Relaxed crystal structures

K3GaP2 (Ibam), relaxed in HSE06:
{"group": "Ibam", "cell": {"a": 7.743, "b": 13.89, "c": 6.563}, "sites": [["K", "4a", 0, 0, 0.25], ["K", "8j", 0.1944, 0.3187, 0], ["Ga", "4b", 0.5, 0, 0.25], ["P", "8j", 0.1766, 0.5881, 0]]}

CaGaP (Pnma), relaxed in HSE06:
{"group": "Pnma", "cell": {"a": 7.029, "b": 4.415, "c": 8.471}, "sites": [["Ca", "4c", 0.1255, 0.25, 0.1651], ["Ga", "4c", 0.4904, 0.25, 0.9256], ["P", "4c", 0.1585, 0.25, 0.8236]]}
